Relaxed structures from a DFT study of these cases:
- MoCl5 adsorbed on a full inhibitor layer of 2,2,6,6-tetramethyl-3,5-heptanedione (enol) (bound by Hthd + NH2* → C11H19O2* + NH3; 1.7 per nm²) on amorphous Si3N4 with 4.3 NH2 and 4.3 NH per nm²
- the reaction N-H* + MoCl5 → N-MoCl4* + HCl at a full inhibitor layer of 2,2,6,6-tetramethyl-3,5-heptanedione (enol) (bound by Hthd + NH2* → C11H19O2* + NH3; 1.7 per nm²) on amorphous Si3N4 with 4.3 NH2 and 4.3 NH per nm²
- the reaction [C11H19O2]* + MoCl5 → Cl* + [C11H19O2]MoCl4 at a full inhibitor layer of 2,2,6,6-tetramethyl-3,5-heptanedione (enol) (bound by Hthd + NH2* → C11H19O2* + NH3; 1.7 per nm²) on amorphous Si3N4 with 4.3 NH2 and 4.3 NH per nm²
- MoCl5 adsorbed on a full inhibitor layer of 2,2,6,6-tetramethyl-3,5-heptanedione (enol) (bound by Hthd + NH2* → C11H19O2* + NH3; 1.7 per nm²), less one molecule per cell, on amorphous Si3N4 with 4.3 NH2 and 4.3 NH per nm²
- the reaction N-H* + MoCl5 → N-MoCl4* + HCl at a full inhibitor layer of 2,2,6,6-tetramethyl-3,5-heptanedione (enol) (bound by Hthd + NH2* → C11H19O2* + NH3; 1.7 per nm²), less one molecule per cell, on amorphous Si3N4 with 4.3 NH2 and 4.3 NH per nm²
- the reaction [C11H19O2]* + MoCl5 → Cl* + [C11H19O2]MoCl4 at a full inhibitor layer of 2,2,6,6-tetramethyl-3,5-heptanedione (enol) (bound by Hthd + NH2* → C11H19O2* + NH3; 1.7 per nm²), less one molecule per cell, on amorphous Si3N4 with 4.3 NH2 and 4.3 NH per nm²

They can include metastable forms and reference structures, such as a clean host or a free molecule. Learned potentials proposed many of the starting structures, and made any amorphous part.

A slab (C22Cl4H61MoN44O4Si31, net moment 1 μB), relaxed in r2SCAN+rVV10 with the first 39 atoms held:
167
Lattice="10.7284 0 0 0.5929 10.8538 0 0 0 30" pbc="T T F"
H 2.188 4.547 6
H 5.754 2.33 6.18
H 10.494 4.261 6.169
H 3.997 7.335 6.398
H 6.981 8.052 6.417
H 3.483 2.948 6.589
H 6.258 10.457 6.727
H 5.228 4.859 6.786
Si 1.007 4.577 6.898
H 1.956 8.568 7.009
H 10.335 1.802 7.178
N 3.734 6.919 7.282
Si 5.192 1.868 7.478
N 3.711 2.662 7.536
N 8.811 6.255 7.483
H 2.967 10.382 7.474
N 5.474 0.144 7.553
H 8.732 0.884 7.606
H 11.187 8.916 7.608
N 0.959 6.191 7.706
Si 7.428 7.49 7.714
N 8.138 0.096 7.828
Si 4.791 5.75 7.882
Si 2.231 7.385 7.867
N 10.335 8.554 8.019
N 1.193 3.546 8.275
Si 10.277 6.88 8.401
N 3.258 10.443 8.433
Si 10.619 2.415 8.501
N 6.178 6.616 8.522
Si 6.697 0.455 8.707
N 6.376 2.136 8.839
Si 2.889 3.427 8.774
Si 9.291 9.658 8.783
Si 8.696 4.95 8.914
N 7.897 8.588 8.904
N 9.094 3.269 8.985
N 3.942 4.813 9.137
N 2.371 7.853 9.543
Si 2.249 0.796 9.62
N 0.53 1.147 9.587
Si 3.469 9.264 9.639
N 9.792 5.976 9.783
Si 7.501 3.024 9.853
N 7.269 4.743 9.882
N 3.074 2.258 9.994
N 4.975 8.659 9.984
Si 6.62 8.947 10.008
Si 6.41 6.197 10.216
N 7.111 10.541 10.326
N 9.668 10.518 10.311
Si 3.924 5.071 10.819
N 3.373 10.555 10.826
Si 10.525 0.284 10.94
Si 2.002 7.045 11.095
N 4.983 6.287 11.173
N 6.898 7.673 11.197
N 2.303 5.328 11.253
Si 10.023 5.727 11.436
N 7.8 2.443 11.466
Si 8.432 10.302 11.48
Si 3.64 2.437 11.623
N 4.632 3.774 11.611
Si 4.799 7.952 11.617
N 0.941 9.679 11.687
N 10.535 4.118 11.808
N 0.407 7.015 11.756
N 3.072 8.004 12.115
N 4.713 1.242 12.226
N 10.478 1.357 12.334
Si 9.445 2.792 12.311
N 9.003 8.803 12.27
Si 4.324 10.703 12.29
Si 1.472 4.262 12.393
N 8.596 5.968 12.38
Si 10.65 8.511 12.394
Si 6.442 1.715 12.529
H 5.093 3.974 12.496
Si 7.945 7.511 12.546
N 2.2 2.675 12.574
N 5.184 9.276 12.707
N 7.215 0.221 12.845
Si 2.174 9.331 12.835
H 6.124 9.519 13.003
H 8.548 5.33 13.17
Si 1.266 1.411 13.301
N 2.873 10.817 13.342
H 6.07 5.677 13.444
H 7.661 0.026 13.74
H 4.668 6.76 13.701
N 6.269 2.806 13.816
N 9.074 3.297 13.907
N 1.67 5.001 13.918
N 0.946 8.563 13.911
H 1.438 5.984 13.989
H 7.099 3.295 14.133
C 5.293 5.985 14.142
O 7.331 7.805 14.079
H 9.774 3.932 14.278
H 4.638 5.13 14.304
H 3.667 1.838 14.618
H 5.638 2.572 14.567
H 8.905 2.614 14.651
H 1.318 4.546 14.751
O 0.877 1.874 14.85
Cl 9.801 6.543 15.039
Cl 9.799 10.515 15.141
C 6.892 7.55 15.283
H 3.297 4.096 15.536
C 5.84 6.467 15.463
H 3.401 0.385 15.588
C 3.661 1.44 15.632
H 7.474 5.008 15.667
Mo 11.069 8.525 15.668
H 4.258 7.904 15.926
H 4.675 1.521 16.037
C 1.244 2.237 16.089
H 5.895 4.455 16.237
C 6.563 5.314 16.187
H 3.843 6.222 16.202
C 4.644 6.951 16.296
C 7.253 8.216 16.449
C 2.731 2.24 16.535
O 8.79 2.374 16.456
C 3.226 3.693 16.546
Cl 1.88 9.988 16.571
C 0.369 2.704 17.025
H 4.214 3.718 17.013
Cl 1.444 6.938 17.016
O 9.578 8.554 17.01
H 2.566 4.344 17.122
H 6.419 8.147 17.136
C 9.662 2.756 17.231
H 6.836 5.609 17.2
C 8.337 8.738 17.179
H 4.865 7.05 17.36
H 6.582 0.356 17.489
H 8.996 5.352 17.731
H 0.895 3.043 17.903
H 5.938 10.007 17.897
C 2.898 1.704 17.973
H 7.163 3.446 17.981
H 2.424 0.735 18.115
H 3.968 1.597 18.171
C 6.864 10.475 18.235
H 9.005 0.041 18.259
H 10.593 5.073 18.399
C 9.533 4.865 18.547
C 7.986 9.46 18.489
C 9.245 3.357 18.6
H 2.505 2.393 18.721
C 7.756 3.115 18.83
H 7.554 2.053 18.976
C 9.224 10.194 19.007
H 6.052 0.147 19.167
H 6.62 7.913 19.238
H 10.029 9.502 19.256
H 9.226 5.324 19.492
C 7.545 8.416 19.528
H 10.045 1.654 19.725
H 7.43 3.653 19.723
H 8.32 7.662 19.674
C 10.03 2.743 19.772
H 0.333 3.096 19.815
H 8.955 10.749 19.908
H 7.369 8.916 20.483
H 9.552 3.035 20.711

A slab (C11Cl5H45MoN45O2Si31, net moment 1 μB), relaxed in r2SCAN+rVV10 with the first 39 atoms held:
140
Lattice="10.7284 0 0 0.5929 10.8538 0 0 0 27.5" pbc="T T F"
H 2.188 4.547 6
H 5.754 2.33 6.18
H 10.494 4.261 6.169
H 3.997 7.335 6.398
H 6.981 8.052 6.417
H 3.483 2.948 6.589
H 6.258 10.457 6.727
H 5.228 4.859 6.786
Si 1.007 4.577 6.898
H 1.956 8.568 7.009
H 10.335 1.802 7.178
N 3.734 6.919 7.282
Si 5.192 1.868 7.478
N 3.711 2.662 7.536
N 8.811 6.255 7.483
H 2.967 10.382 7.474
N 5.474 0.144 7.553
H 8.732 0.884 7.605
H 11.187 8.916 7.608
N 0.959 6.191 7.706
Si 7.428 7.49 7.714
N 8.138 0.096 7.828
Si 4.791 5.75 7.882
Si 2.231 7.385 7.867
N 10.335 8.554 8.019
N 1.193 3.546 8.275
Si 10.277 6.88 8.401
N 3.258 10.443 8.433
Si 10.619 2.415 8.501
N 6.178 6.616 8.522
Si 6.697 0.455 8.707
N 6.376 2.136 8.839
Si 2.889 3.427 8.774
Si 9.291 9.658 8.783
Si 8.696 4.95 8.914
N 7.897 8.588 8.904
N 9.094 3.269 8.985
N 3.942 4.813 9.137
N 2.371 7.853 9.543
Si 2.262 0.798 9.615
N 0.54 1.13 9.561
Si 3.471 9.247 9.623
Si 7.5 3.027 9.844
N 9.787 5.977 9.777
N 7.262 4.744 9.869
N 3.076 2.262 10.001
N 4.985 8.628 9.989
Si 6.654 8.919 10.047
Si 6.431 6.201 10.231
N 7.101 10.531 10.347
N 9.642 10.506 10.317
Si 3.921 5.088 10.828
N 3.453 10.545 10.803
Si 10.516 0.269 10.906
Si 1.971 7.055 11.109
N 7.027 7.597 11.112
N 5.008 6.287 11.23
N 2.3 5.336 11.269
Si 10.032 5.747 11.43
N 7.799 2.49 11.463
Si 8.421 10.31 11.528
Si 3.649 2.454 11.634
N 4.634 3.794 11.612
Si 4.714 7.938 11.64
N 0.973 9.687 11.619
N 10.522 4.114 11.747
N 0.384 7.051 11.741
N 3.043 7.994 12.132
N 4.741 1.274 12.237
N 10.485 1.367 12.267
Si 9.444 2.798 12.28
Si 4.394 10.71 12.277
Si 1.42 4.251 12.373
Si 10.65 8.564 12.433
N 8.979 8.84 12.362
Si 6.466 1.764 12.546
H 5.109 4 12.49
N 8.714 6.003 12.484
N 2.208 2.703 12.585
Si 7.93 7.5 12.563
N 5.251 9.277 12.596
N 7.29 0.312 12.88
Si 2.146 9.35 12.854
Si 1.262 1.393 13.232
H 8.588 5.321 13.226
N 2.928 10.837 13.29
H 5.871 9.147 13.389
H 7.797 0.207 13.76
N 6.263 2.876 13.818
N 9.112 3.251 13.915
N 0.875 8.788 13.871
N 1.264 4.867 13.965
N 7.037 7.605 14.02
H 0.866 5.792 14.068
H 7.081 3.368 14.162
H 9.925 3.733 14.299
H 6.507 6.795 14.32
H 8.947 2.445 14.516
H 5.596 2.661 14.545
H 2.091 4.829 14.546
H 0.985 8.184 14.676
O 0.856 1.732 14.791
H 7.502 7.991 14.831
O 9.083 0.539 15.049
H 3.314 2.418 14.984
Cl 4.491 5.26 15.287
H 7.614 10.001 15.543
H 3.81 0.825 15.578
C 3.488 1.823 15.883
C 1.042 1.21 16.013
H 9.552 8.35 15.955
Cl 4.297 8.966 16.008
C 9.504 0.139 16.134
H 1.549 3.792 16.293
H 4.297 2.29 16.451
Cl 1.877 6.807 16.519
C 0.119 0.411 16.606
H 6.795 0.507 16.634
C 7.728 10.323 16.579
C 2.238 1.769 16.768
Mo 4.213 6.892 16.841
C 9.632 8.729 16.979
C 9.171 10.191 17.059
C 1.837 3.205 17.163
H 7.075 9.709 17.202
Cl 6.519 6.814 17.255
H 10.671 8.621 17.291
H 0.37 0.046 17.588
H 9.01 8.107 17.625
H 2.679 3.698 17.655
H 3.34 10.788 17.839
H 0.995 3.191 17.858
C 2.557 0.988 18.044
H 3.452 1.412 18.502
C 9.255 10.673 18.514
H 8.467 0.892 18.59
H 1.752 1.063 18.777
Cl 3.848 6.45 19.018
H 10.225 10.467 18.968
H 8.502 10.149 19.105

A slab (C11Cl5H45MoN45O2Si31, net moment 1 μB), relaxed in r2SCAN+rVV10 with the first 39 atoms held:
140
Lattice="10.7284 0 0 0.5929 10.8538 0 0 0 27.5" pbc="T T F"
H 2.188 4.547 6
H 5.754 2.33 6.18
H 10.494 4.261 6.169
H 3.997 7.335 6.398
H 6.981 8.052 6.417
H 3.483 2.948 6.589
H 6.258 10.457 6.727
H 5.228 4.859 6.786
Si 1.007 4.577 6.898
H 1.956 8.568 7.009
H 10.335 1.802 7.178
N 3.734 6.919 7.282
Si 5.192 1.868 7.478
N 3.711 2.662 7.536
N 8.811 6.255 7.483
H 2.967 10.382 7.474
N 5.474 0.144 7.553
H 8.732 0.884 7.605
H 11.187 8.916 7.608
N 0.959 6.191 7.706
Si 7.428 7.49 7.714
N 8.138 0.096 7.828
Si 4.791 5.75 7.882
Si 2.231 7.385 7.867
N 10.335 8.554 8.019
N 1.193 3.546 8.275
Si 10.277 6.88 8.401
N 3.258 10.443 8.433
Si 10.619 2.415 8.501
N 6.178 6.616 8.522
Si 6.697 0.455 8.707
N 6.376 2.136 8.839
Si 2.889 3.427 8.774
Si 9.291 9.658 8.783
Si 8.696 4.95 8.914
N 7.897 8.588 8.904
N 9.094 3.269 8.985
N 3.942 4.813 9.137
N 2.371 7.853 9.543
Si 2.258 0.8 9.608
N 0.538 1.133 9.556
Si 3.464 9.25 9.633
Si 7.498 3.026 9.85
N 9.776 5.988 9.781
N 7.269 4.75 9.886
N 3.068 2.265 10.003
N 4.983 8.638 9.984
Si 6.642 8.933 10.018
Si 6.415 6.202 10.235
N 7.1 10.535 10.338
N 9.648 10.523 10.302
Si 3.924 5.072 10.831
N 3.43 10.553 10.801
Si 10.524 0.264 10.901
Si 2.009 7.063 11.124
N 4.997 6.276 11.219
N 6.935 7.646 11.159
N 2.316 5.336 11.307
Si 10.042 5.757 11.433
N 7.795 2.466 11.464
Si 8.434 10.302 11.5
Si 3.642 2.449 11.636
N 4.649 3.772 11.599
N 0.97 9.677 11.612
N 10.518 4.117 11.736
N 0.413 7.042 11.741
Si 4.803 7.943 11.654
N 3.094 8.023 12.131
N 4.721 1.255 12.238
N 10.483 1.366 12.259
Si 9.444 2.795 12.274
N 8.981 8.815 12.29
Si 4.348 10.705 12.282
Si 1.409 4.253 12.39
Si 10.65 8.552 12.413
Si 6.45 1.738 12.54
H 5.129 3.982 12.474
N 8.746 6.035 12.514
N 2.202 2.708 12.597
Si 7.909 7.501 12.583
N 5.24 9.294 12.689
N 7.24 0.252 12.864
Si 2.139 9.342 12.852
H 6.197 9.586 12.883
H 8.497 5.272 13.139
Si 1.254 1.391 13.229
N 2.906 10.832 13.298
H 7.772 0.179 13.737
N 6.265 2.834 13.82
N 9.102 3.262 13.897
N 0.867 8.765 13.862
N 1.178 4.843 13.99
N 7.035 7.46 14.031
H 0.766 5.761 14.096
H 7.062 3.358 14.162
H 9.905 3.754 14.288
H 6.337 8.117 14.334
H 8.909 2.474 14.513
H 5.57 2.668 14.53
Cl 4.356 5.527 14.555
H 0.976 8.138 14.647
H 1.933 4.752 14.654
O 0.858 1.684 14.806
H 7.294 6.809 14.759
H 3.594 1.702 14.867
O 9.057 0.54 14.986
H 7.421 10.106 15.569
H 2.876 3.068 15.73
H 3.929 10.2 15.747
H 9.228 8.387 15.758
C 1.078 0.962 15.917
C 3.341 2.089 15.855
C 9.468 0.074 16.05
H 4.266 2.218 16.425
C 0.112 0.196 16.481
H 6.903 0.742 16.517
C 2.427 1.129 16.613
Cl 6.785 4.983 16.596
C 7.658 10.515 16.553
Mo 4.639 5.954 16.737
C 3.719 10.622 16.732
Cl 2.478 6.9 16.773
C 9.364 8.683 16.802
C 9.088 10.186 16.975
H 10.38 8.424 17.108
H 3.12 9.9 17.288
H 6.962 10.089 17.274
H 4.664 10.755 17.261
Cl 5.545 7.88 17.411
H 8.665 8.104 17.412
H 0.978 10.546 17.396
C 2.182 1.692 18.025
H 1.685 2.663 17.982
Cl 4.107 4.582 18.423
C 9.276 10.588 18.443
H 3.14 1.819 18.533
H 8.571 0.813 18.575
H 1.568 1.018 18.623
H 10.248 10.294 18.839
H 8.515 10.093 19.05

A slab (C11Cl5H45MoN45O2Si31, net moment 1 μB), relaxed in r2SCAN+rVV10 with the first 39 atoms held:
140
Lattice="10.7284 0 0 0.5929 10.8538 0 0 0 27.5" pbc="T T F"
H 2.188 4.547 6
H 5.754 2.33 6.18
H 10.494 4.261 6.169
H 3.997 7.335 6.398
H 6.981 8.052 6.417
H 3.483 2.948 6.589
H 6.258 10.457 6.727
H 5.228 4.859 6.786
Si 1.007 4.577 6.898
H 1.956 8.568 7.009
H 10.335 1.802 7.178
N 3.734 6.919 7.282
Si 5.192 1.868 7.478
N 3.711 2.662 7.536
N 8.811 6.255 7.483
H 2.967 10.382 7.474
N 5.474 0.144 7.553
H 8.732 0.884 7.605
H 11.187 8.916 7.608
N 0.959 6.191 7.706
Si 7.428 7.49 7.714
N 8.138 0.096 7.828
Si 4.791 5.75 7.882
Si 2.231 7.385 7.867
N 10.335 8.554 8.019
N 1.193 3.546 8.275
Si 10.277 6.88 8.401
N 3.258 10.443 8.433
Si 10.619 2.415 8.501
N 6.178 6.616 8.522
Si 6.697 0.455 8.707
N 6.376 2.136 8.839
Si 2.889 3.427 8.774
Si 9.291 9.658 8.783
Si 8.696 4.95 8.914
N 7.897 8.588 8.904
N 9.094 3.269 8.985
N 3.942 4.813 9.137
N 2.371 7.853 9.543
Si 2.265 0.799 9.614
N 0.543 1.131 9.557
Si 3.472 9.248 9.623
Si 7.501 3.026 9.847
N 9.786 5.976 9.778
N 7.264 4.744 9.87
N 3.075 2.265 10.005
N 4.987 8.621 9.982
Si 6.656 8.922 10.049
Si 6.432 6.199 10.234
N 7.101 10.534 10.347
N 9.643 10.514 10.313
Si 3.921 5.084 10.83
N 3.463 10.547 10.796
Si 10.519 0.268 10.901
Si 1.975 7.054 11.107
N 7.021 7.6 11.12
N 5.008 6.284 11.221
N 2.304 5.336 11.285
Si 10.035 5.747 11.431
N 7.8 2.489 11.466
Si 8.425 10.319 11.526
Si 3.649 2.458 11.64
N 4.639 3.793 11.613
Si 4.72 7.93 11.637
N 0.979 9.686 11.608
N 0.389 7.05 11.734
N 10.52 4.116 11.759
N 3.05 8.002 12.119
N 4.743 1.277 12.241
N 10.49 1.366 12.26
Si 9.445 2.791 12.281
Si 4.398 10.714 12.269
Si 1.417 4.255 12.391
Si 10.659 8.566 12.416
N 8.991 8.845 12.351
H 5.104 4.011 12.495
N 8.729 6.017 12.497
Si 6.464 1.77 12.557
N 2.208 2.71 12.594
Si 7.937 7.511 12.564
N 5.259 9.277 12.579
Si 2.153 9.354 12.839
N 7.29 0.314 12.882
Si 1.264 1.39 13.227
H 8.561 5.316 13.211
H 5.932 9.171 13.334
N 2.934 10.84 13.282
H 7.784 0.187 13.766
N 6.26 2.882 13.824
N 9.109 3.223 13.921
N 0.891 8.772 13.861
N 1.231 4.868 13.989
N 7.052 7.654 14.021
H 0.753 5.758 14.06
H 7.066 3.383 14.177
H 9.924 3.693 14.315
H 6.378 6.933 14.263
H 8.937 2.41 14.512
H 5.535 2.743 14.511
H 2.08 4.931 14.541
H 1.015 8.109 14.613
O 0.832 1.697 14.787
Cl 4.313 5.863 14.849
H 7.571 7.921 14.847
H 3.229 2.563 14.995
O 9.081 0.457 15.079
H 3.862 0.983 15.494
H 9.582 8.235 15.65
H 7.627 9.931 15.575
Cl 4.257 9.081 15.658
C 3.462 1.933 15.854
C 1.061 1.136 15.986
C 10.156 10.835 16.107
H 4.237 2.433 16.441
H 1.429 3.725 16.378
C 0.183 0.27 16.557
C 7.813 10.116 16.633
C 2.234 1.727 16.749
C 9.709 8.474 16.709
H 6.894 0.284 16.845
Mo 4.32 7.201 16.844
H 10.757 8.308 16.967
C 9.286 9.923 16.996
C 1.74 3.109 17.222
H 7.196 9.435 17.225
Cl 2.231 6.47 17.279
H 9.1 7.787 17.302
Cl 6.272 6.17 17.364
H 1.065 10.723 17.514
H 2.552 3.618 17.745
H 3.495 10.735 17.712
H 0.899 3.004 17.91
C 2.631 0.904 17.973
H 3.498 1.369 18.446
C 9.47 10.218 18.49
H 8.722 0.423 18.708
H 1.836 0.872 18.72
Cl 4.388 8.325 18.873
H 10.457 9.932 18.855
H 8.735 9.646 19.06

A slab (C11H45N45O2Si31), relaxed in r2SCAN+rVV10 with the first 39 atoms held:
134
Lattice="10.7284 0 0 0.5929 10.8538 0 0 0 27.5" pbc="T T F"
H 2.188 4.547 6
H 5.754 2.33 6.18
H 10.494 4.261 6.169
H 3.997 7.335 6.398
H 6.981 8.052 6.417
H 3.483 2.948 6.589
H 6.258 10.457 6.727
H 5.228 4.859 6.786
Si 1.007 4.577 6.898
H 1.956 8.568 7.009
H 10.335 1.802 7.178
N 3.734 6.919 7.282
Si 5.192 1.868 7.478
N 3.711 2.662 7.536
N 8.811 6.255 7.483
H 2.967 10.382 7.474
N 5.474 0.144 7.553
H 8.732 0.884 7.605
H 11.187 8.916 7.608
N 0.959 6.191 7.706
Si 7.428 7.49 7.714
N 8.138 0.096 7.828
Si 4.791 5.75 7.882
Si 2.231 7.385 7.867
N 10.335 8.554 8.019
N 1.193 3.546 8.275
Si 10.277 6.88 8.401
N 3.258 10.443 8.433
Si 10.619 2.415 8.501
N 6.178 6.616 8.522
Si 6.697 0.455 8.707
N 6.376 2.136 8.839
Si 2.889 3.427 8.774
Si 9.291 9.658 8.783
Si 8.696 4.95 8.914
N 7.897 8.588 8.904
N 9.094 3.269 8.985
N 3.942 4.813 9.137
N 2.371 7.853 9.543
Si 2.255 0.792 9.618
N 0.532 1.131 9.561
Si 3.484 9.259 9.63
Si 7.502 3.03 9.842
N 9.794 5.97 9.781
N 7.274 4.743 9.89
N 3.064 2.263 10.004
N 4.977 8.621 9.993
Si 6.632 8.921 10.031
Si 6.424 6.201 10.215
N 7.094 10.531 10.347
N 9.637 10.502 10.321
Si 3.928 5.087 10.825
N 3.419 10.556 10.812
Si 10.515 0.259 10.897
Si 1.974 7.056 11.095
N 7.018 7.602 11.11
N 5.017 6.276 11.249
N 2.303 5.331 11.269
Si 10.038 5.744 11.432
N 7.802 2.483 11.464
Si 8.412 10.301 11.52
Si 3.646 2.446 11.629
N 4.628 3.787 11.616
Si 4.718 7.941 11.617
N 0.961 9.678 11.617
N 10.527 4.114 11.779
N 0.393 7.038 11.752
N 3.043 7.984 12.131
N 4.734 1.27 12.244
N 10.484 1.356 12.268
Si 9.446 2.784 12.276
Si 4.377 10.705 12.266
Si 1.434 4.249 12.37
Si 10.649 8.555 12.422
N 8.977 8.833 12.377
Si 6.459 1.756 12.533
H 5.113 3.993 12.486
N 8.736 6.015 12.506
Si 7.921 7.496 12.546
N 2.208 2.697 12.599
N 5.226 9.271 12.614
Si 2.151 9.35 12.828
N 7.279 0.301 12.877
Si 1.264 1.373 13.217
H 8.539 5.297 13.193
N 2.924 10.827 13.317
H 5.909 9.199 13.358
H 7.779 0.183 13.755
N 6.27 2.88 13.814
N 9.116 3.215 13.927
N 0.886 8.77 13.869
N 1.347 4.899 13.98
H 1.052 5.869 14.011
N 7.004 7.586 14.011
H 7.124 3.314 14.152
H 6.307 6.866 14.157
H 9.915 3.725 14.301
H 8.999 2.393 14.517
H 2.211 4.814 14.501
H 5.638 2.622 14.557
H 1.024 8.077 14.589
O 0.841 1.705 14.797
H 3.349 2.314 14.918
H 7.547 7.691 14.858
O 9.049 0.506 15.125
H 3.843 0.701 15.441
H 7.669 9.833 15.53
H 9.656 8.216 15.629
C 3.539 1.688 15.792
C 1.076 1.104 15.965
C 10.151 10.838 16.113
H 1.637 3.648 16.339
H 4.363 2.126 16.363
C 0.185 0.259 16.548
C 7.83 10.036 16.588
C 2.312 1.605 16.706
C 9.762 8.447 16.691
H 6.884 0.199 16.779
H 10.811 8.303 16.962
C 9.299 9.883 16.978
C 1.948 3.027 17.181
H 7.218 9.345 17.172
H 9.161 7.741 17.271
H 1.077 10.681 17.489
H 3.441 10.562 17.631
H 2.817 3.486 17.66
C 2.668 0.746 17.92
H 1.13 2.995 17.904
H 3.582 1.134 18.374
C 9.453 10.183 18.474
H 8.653 0.38 18.692
H 1.889 0.769 18.683
H 10.45 9.947 18.849
H 8.741 9.576 19.039

A slab (C11H45N45O2Si31), relaxed in r2SCAN+rVV10 with the first 39 atoms held:
134
Lattice="10.7284 0 0 0.5929 10.8538 0 0 0 27.5" pbc="T T F"
H 2.188 4.547 6
H 5.754 2.33 6.18
H 10.494 4.261 6.169
H 3.997 7.335 6.398
H 6.981 8.052 6.417
H 3.483 2.948 6.589
H 6.258 10.457 6.727
H 5.228 4.859 6.786
Si 1.007 4.577 6.898
H 1.956 8.568 7.009
H 10.335 1.802 7.178
N 3.734 6.919 7.282
Si 5.192 1.868 7.478
N 3.711 2.662 7.536
N 8.811 6.255 7.483
H 2.967 10.382 7.474
N 5.474 0.144 7.553
H 8.732 0.884 7.605
H 11.187 8.916 7.608
N 0.959 6.191 7.706
Si 7.428 7.49 7.714
N 8.138 0.096 7.828
Si 4.791 5.75 7.882
Si 2.231 7.385 7.867
N 10.335 8.554 8.019
N 1.193 3.546 8.275
Si 10.277 6.88 8.401
N 3.258 10.443 8.433
Si 10.619 2.415 8.501
N 6.178 6.616 8.522
Si 6.697 0.455 8.707
N 6.376 2.136 8.839
Si 2.889 3.427 8.774
Si 9.291 9.658 8.783
Si 8.696 4.95 8.914
N 7.897 8.588 8.904
N 9.094 3.269 8.985
N 3.942 4.813 9.137
N 2.371 7.853 9.543
Si 2.255 0.793 9.618
N 0.531 1.13 9.563
Si 3.485 9.259 9.629
Si 7.503 3.03 9.842
N 9.796 5.97 9.78
N 7.274 4.742 9.889
N 3.066 2.263 10.004
N 4.977 8.621 9.994
Si 6.634 8.918 10.034
Si 6.424 6.2 10.213
N 9.637 10.497 10.325
N 7.095 10.53 10.352
Si 3.927 5.089 10.826
N 3.422 10.557 10.81
Si 10.515 0.255 10.9
Si 1.971 7.058 11.098
N 7.026 7.594 11.101
N 5.016 6.278 11.248
N 2.303 5.334 11.272
Si 10.038 5.743 11.431
N 7.805 2.48 11.463
Si 8.412 10.298 11.527
Si 3.65 2.448 11.628
N 4.629 3.788 11.614
Si 4.714 7.94 11.616
N 0.959 9.674 11.623
N 10.528 4.11 11.768
N 0.39 7.04 11.756
N 3.041 7.984 12.136
N 4.738 1.273 12.247
N 10.487 1.353 12.272
Si 9.449 2.784 12.277
Si 4.384 10.704 12.258
Si 1.431 4.248 12.368
Si 10.642 8.555 12.432
N 8.967 8.829 12.387
Si 6.466 1.76 12.536
H 5.12 3.992 12.482
N 8.74 6.011 12.507
Si 7.914 7.486 12.545
N 2.208 2.698 12.594
N 5.238 9.273 12.601
Si 2.148 9.349 12.835
N 7.294 0.31 12.887
Si 1.273 1.374 13.211
H 8.537 5.287 13.186
N 2.934 10.825 13.314
H 5.867 9.168 13.387
H 7.774 0.184 13.773
N 6.278 2.892 13.808
N 9.125 3.22 13.924
N 0.877 8.781 13.88
N 1.314 4.896 13.976
H 0.981 5.854 14.003
N 6.957 7.536 13.985
H 7.137 3.318 14.148
H 6.299 6.774 14.1
H 9.921 3.737 14.292
H 9.008 2.404 14.526
H 2.169 4.843 14.515
H 5.64 2.65 14.551
H 0.998 8.106 14.621
O 0.843 1.671 14.799
H 3.615 1.741 14.764
H 7.466 7.661 14.848
O 8.962 0.65 15.31
H 2.92 3.146 15.576
C 3.39 2.175 15.737
H 7.882 9.673 15.65
H 3.882 10.278 15.716
H 9.179 8.501 15.92
C 1.107 1.091 15.962
C 9.509 0.182 16.31
H 4.329 2.331 16.274
C 8.474 9.174 16.417
C 2.504 1.26 16.575
C 0.157 0.413 16.665
C 3.776 10.739 16.699
H 7.806 8.58 17.049
H 4.177 0.012 17.136
H 7.061 0.836 17.105
H 3.204 10.067 17.34
C 9.223 10.2 17.268
H 0.488 0.003 17.605
C 7.619 0.322 17.889
H 1.863 2.859 17.916
C 2.365 1.891 17.973
H 10.759 8.821 17.973
H 3.36 2.045 18.397
C 9.986 9.479 18.376
H 8.123 1.071 18.505
H 7.508 10.63 18.522
H 1.803 1.256 18.658
H 9.292 8.861 18.951
H 10.455 10.175 19.074
